Relaxed surfaces of Hg3BeSe4 (I-42m)

Miller indices refer to the conventional cell with roughly a = 6.0 Å, c = 11.9 Å. A slab's termination, or an adsorbate's site, needn't be the most stable one. Unless it was free, the lattice is the bulk crystal's, which may come from another functional.

A (001) slab with H added as an adsorbate (2 Be, 1 H, 6 Hg and 8 Se atoms), relaxed in RPBE with the first 11 atoms held:
17
Lattice="6.0629 0 0 0 6.0629 0 0 0 26.173" pbc="T T F"
Hg 0 3.031 7.031
Se 1.954 1.541 7.4
Se 4.109 4.522 7.4
Hg 0 0 8.779
Be 3.031 3.031 8.819
Se 4.388 1.743 10.166
Se 1.675 4.319 10.166
Hg 3.031 0 11.745
Hg 0 3.031 11.927
Se 1.356 1.288 13.507
Se 4.707 4.775 13.507
Hg 2.629 3.474 14.621
Be 0.018 6.044 14.925
Se 5.018 1.629 16.154
Se 0.883 4.518 16.339
Hg 2.922 0.056 17.23
H 5.757 1.454 17.424

A (001) slab with H added as an adsorbate (2 Be, 1 H, 6 Hg and 8 Se atoms), relaxed in RPBE with the first 11 atoms held:
17
Lattice="6.0629 0 0 0 6.0629 0 0 0 26.173" pbc="T T F"
Hg 0 3.031 7.031
Se 1.954 1.541 7.4
Se 4.109 4.522 7.4
Hg 0 0 8.779
Be 3.031 3.031 8.819
Se 4.388 1.743 10.166
Se 1.675 4.319 10.166
Hg 3.031 0 11.745
Hg 0 3.031 11.927
Se 1.356 1.288 13.507
Se 4.707 4.775 13.507
Be 6.045 6.062 14.812
Hg 3.178 2.856 14.9
Se 1.36 4.707 16.1
Se 5.06 1.483 16.213
H 0.373 3.653 16.506
Hg 3.42 0.063 18.071

A (001) slab with H added as an adsorbate (2 Be, 1 H, 6 Hg and 8 Se atoms, net moment 1 μB), relaxed in RPBE with the first 11 atoms held:
17
Lattice="6.0629 0 0 0 6.0629 0 0 0 26.173" pbc="T T F"
Hg 0 3.031 7.031
Se 1.954 1.541 7.4
Se 4.109 4.522 7.4
Hg 0 0 8.779
Be 3.031 3.031 8.819
Se 4.388 1.743 10.166
Se 1.675 4.319 10.166
Hg 3.031 0 11.745
Hg 0 3.031 11.927
Se 1.356 1.288 13.507
Se 4.707 4.775 13.507
Be 0.009 6.033 14.791
Hg 3.069 2.974 14.959
Se 5.056 1.521 16.113
Se 1.365 4.792 16.188
H 0.376 3.71 16.476
Hg 4.043 0.199 18.44

A (001) slab with H added as an adsorbate (2 Be, 1 H, 6 Hg and 8 Se atoms), relaxed in RPBE with the first 11 atoms held:
17
Lattice="6.0629 0 0 0 6.0629 0 0 0 26.173" pbc="T T F"
Hg 0 3.031 7.031
Se 1.954 1.541 7.4
Se 4.109 4.522 7.4
Hg 0 0 8.779
Be 3.031 3.031 8.819
Se 4.388 1.743 10.166
Se 1.675 4.319 10.166
Hg 3.031 0 11.745
Hg 0 3.031 11.927
Se 1.356 1.288 13.507
Se 4.707 4.775 13.507
Hg 3.503 2.625 14.65
Be 0.016 6.05 14.835
H 1.66 3.562 15.589
Se 0.92 4.591 16.427
Se 5.18 1.304 16.484
Hg 3.123 5.913 16.692

A (001) slab with H added as an adsorbate (2 Be, 1 H, 6 Hg and 8 Se atoms, net moment 1 μB), relaxed in RPBE with the first 11 atoms held:
17
Lattice="6.0629 0 0 0 6.0629 0 0 0 26.173" pbc="T T F"
Hg 0 3.031 7.031
Se 1.954 1.541 7.4
Se 4.109 4.522 7.4
Hg 0 0 8.779
Be 3.031 3.031 8.819
Se 4.388 1.743 10.166
Se 1.675 4.319 10.166
Hg 3.031 0 11.745
Hg 0 3.031 11.927
Se 1.356 1.288 13.507
Se 4.707 4.775 13.507
Be 6.06 0.01 14.802
Hg 2.852 3.164 14.997
Se 4.951 1.615 16.062
Se 1.044 4.685 16.22
Hg 4.012 0.324 18.002
H 3.456 5.595 19.328

A (001) slab with H added as an adsorbate (2 Be, 1 H, 6 Hg and 8 Se atoms), relaxed in RPBE with the first 11 atoms held:
17
Lattice="6.0629 0 0 0 6.0629 0 0 0 26.173" pbc="T T F"
Hg 0 3.031 7.031
Se 1.954 1.541 7.4
Se 4.109 4.522 7.4
Hg 0 0 8.779
Be 3.031 3.031 8.819
Se 4.388 1.743 10.166
Se 1.675 4.319 10.166
Hg 3.031 0 11.745
Hg 0 3.031 11.927
Se 1.356 1.288 13.507
Se 4.707 4.775 13.507
Be 6.05 0.007 14.807
Hg 3.219 2.92 15.069
Se 1.187 4.529 16.075
Se 4.924 1.307 16.238
Hg 2.25 5.894 17.911
H 2.794 0.626 19.241

A (001) slab (2 Be, 6 Hg and 8 Se atoms), relaxed in RPBE with the first 11 atoms held:
16
Lattice="6.0629 0 0 0 6.0629 0 0 0 26.173" pbc="T T F"
Hg 0 3.031 7.031
Se 1.954 1.541 7.4
Se 4.109 4.522 7.4
Hg 0 0 8.779
Be 3.031 3.031 8.819
Se 4.388 1.743 10.166
Se 1.675 4.319 10.166
Hg 3.031 0 11.745
Hg 0 3.031 11.927
Se 1.356 1.288 13.507
Se 4.707 4.775 13.507
Hg 3.061 3.01 14.897
Be 0.011 6.054 14.852
Se 4.998 1.478 16.273
Se 1.091 4.561 16.264
Hg 3.037 6.057 16.623

A (001) slab (3 Be, 9 Hg and 12 Se atoms), relaxed in r2SCAN+rVV10:
24
Lattice="5.8297 0 0 0 5.8297 0 0 0 31.4516" pbc="T T F"
Hg 0 2.915 8.083
Se 1.905 1.415 8.384
Se 3.925 4.414 8.384
Hg 0 0 9.774
Be 2.915 2.915 9.776
Se 4.231 1.682 11.128
Se 1.599 4.148 11.128
Hg 2.915 0 12.676
Hg 0 2.915 12.854
Se 1.304 1.248 14.406
Se 4.526 4.582 14.406
Be 0 0 15.726
Hg 2.915 2.915 15.726
Se 4.526 1.248 17.045
Se 1.304 4.582 17.045
Hg 0 2.915 18.597
Hg 2.915 0 18.776
Se 1.599 1.682 20.324
Se 4.231 4.148 20.324
Hg 0 0 21.678
Be 2.915 2.915 21.676
Se 3.925 1.415 23.068
Se 1.905 4.414 23.068
Hg 0 2.915 23.369

A (102) slab (5 Be, 15 Hg and 20 Se atoms), relaxed in r2SCAN+rVV10:
40
Lattice="5.8297 0 0 0 16.4054 0 0 0 22.8222" pbc="T T F"
Se 4.356 8.208 6.78
Se 4.311 12.639 7.029
Se 4.186 16.095 7.012
Se 4.721 4.028 7.295
Hg 3.225 1.977 7.737
Hg 3.184 6.081 7.721
Hg 3.257 10.382 7.657
Be 3.219 14.337 7.787
Hg 5.557 8.213 9.11
Se 1.573 14.346 9.164
Hg 5.648 16.368 9.175
Se 1.2 2.22 9.349
Be 5.745 4.05 9.255
Se 1.136 5.926 9.304
Hg 5.713 12.257 9.253
Se 1.506 10.166 9.575
Se 4.528 4.081 11.177
Hg 2.822 6.106 11.324
Hg 2.888 1.988 11.411
Se 4.14 8.397 11.385
Be 2.793 10.191 11.411
Se 4.14 11.984 11.437
Hg 2.822 14.276 11.499
Se 4.528 16.3 11.645
Se 1.506 10.215 13.247
Se 1.2 1.756 13.473
Se 1.136 14.455 13.518
Hg 5.648 4.013 13.648
Hg 5.713 8.124 13.569
Be 5.745 16.332 13.567
Se 1.573 6.035 13.658
Hg 5.557 12.168 13.713
Be 3.219 6.044 15.035
Hg 3.225 1.998 15.085
Hg 3.184 14.3 15.101
Hg 3.257 9.999 15.165
Se 4.721 16.353 15.527
Se 4.186 4.287 15.81
Se 4.311 7.742 15.793
Se 4.356 12.173 16.042

A (101) slab (6 Be, 18 Hg and 24 Se atoms), relaxed in r2SCAN+rVV10:
48
Lattice="5.8297 0 0 0 12.9298 0 0 0 29.7505" pbc="T T F"
Se 4.992 4.672 7.45
Se 1.859 10.884 7.665
Hg 5.788 12.389 8.001
Hg 3.057 3.75 8.553
Se 1.453 6.808 8.687
Se 3.851 0.652 8.94
Hg 0.234 9.01 8.851
Be 0.001 5.249 9.37
Be 2.854 11.648 9.531
Se 1.181 3.433 10.171
Se 4.148 9.956 10.27
Hg 2.787 7.631 10.741
Hg 5.625 1.17 10.874
Se 4.584 5.76 11.233
Se 1.545 12.16 11.303
Hg 2.836 3.937 12.184
Hg 5.797 10.254 12.422
Se 4.535 2.041 13.114
Se 1.687 8.376 13.084
Hg 2.866 0.047 13.442
Hg 5.797 6.377 13.478
Se 1.297 4.256 14.345
Se 4.11 10.785 14.361
Be 5.828 2.533 14.89
Be 2.913 8.976 14.86
Se 1.195 0.725 15.39
Se 4.212 7.254 15.406
Hg 2.882 5.133 16.273
Hg 5.781 11.463 16.309
Se 1.62 9.469 16.637
Se 4.601 3.134 16.667
Hg 2.882 1.256 17.329
Hg 5.751 7.572 17.566
Se 4.46 12.28 18.448
Se 1.669 5.749 18.517
Hg 2.71 10.339 18.877
Hg 5.702 3.878 19.01
Se 1.233 1.554 19.48
Se 4.095 8.076 19.58
Be 5.769 12.791 20.219
Be 2.916 6.26 20.38
Se 0.936 10.857 20.81
Hg 3.149 2.5 20.899
Se 4.368 4.701 21.063
Hg 0.143 7.759 21.198
Hg 2.873 12.051 21.749
Se 4.774 0.625 22.085
Se 2.078 6.837 22.3

A (001) slab (4 Be, 12 Hg and 16 Se atoms), relaxed in r2SCAN+rVV10 with the first 10 atoms held:
32
Lattice="5.8297 0 0 0 5.8297 0 0 0 37.2221" pbc="T T F"
Be 0 0 15.726
Hg 2.915 2.915 15.726
Se 4.553 1.277 17.01
Se 1.277 4.553 17.01
Hg 2.915 0 18.611
Hg 0 2.915 18.611
Se 1.638 1.638 20.212
Se 4.191 4.191 20.212
Hg 0 0 21.496
Be 2.915 2.915 21.496
Hg 0 2.915 8.08
Se 1.906 1.414 8.374
Se 3.924 4.416 8.374
Hg 0 0 9.766
Be 2.915 2.915 9.768
Se 4.243 1.693 11.121
Se 1.587 4.137 11.121
Hg 2.915 0 12.633
Hg 0 2.915 12.883
Se 1.318 1.234 14.398
Se 4.511 4.596 14.398
Se 4.233 1.681 22.824
Se 1.597 4.148 22.824
Hg 2.915 0 24.339
Hg 0 2.915 24.589
Se 1.328 1.222 26.101
Se 4.502 4.608 26.101
Be 0 0 27.454
Hg 2.915 2.915 27.456
Se 4.821 1.501 28.848
Se 1.009 4.329 28.848
Hg 2.915 0 29.142
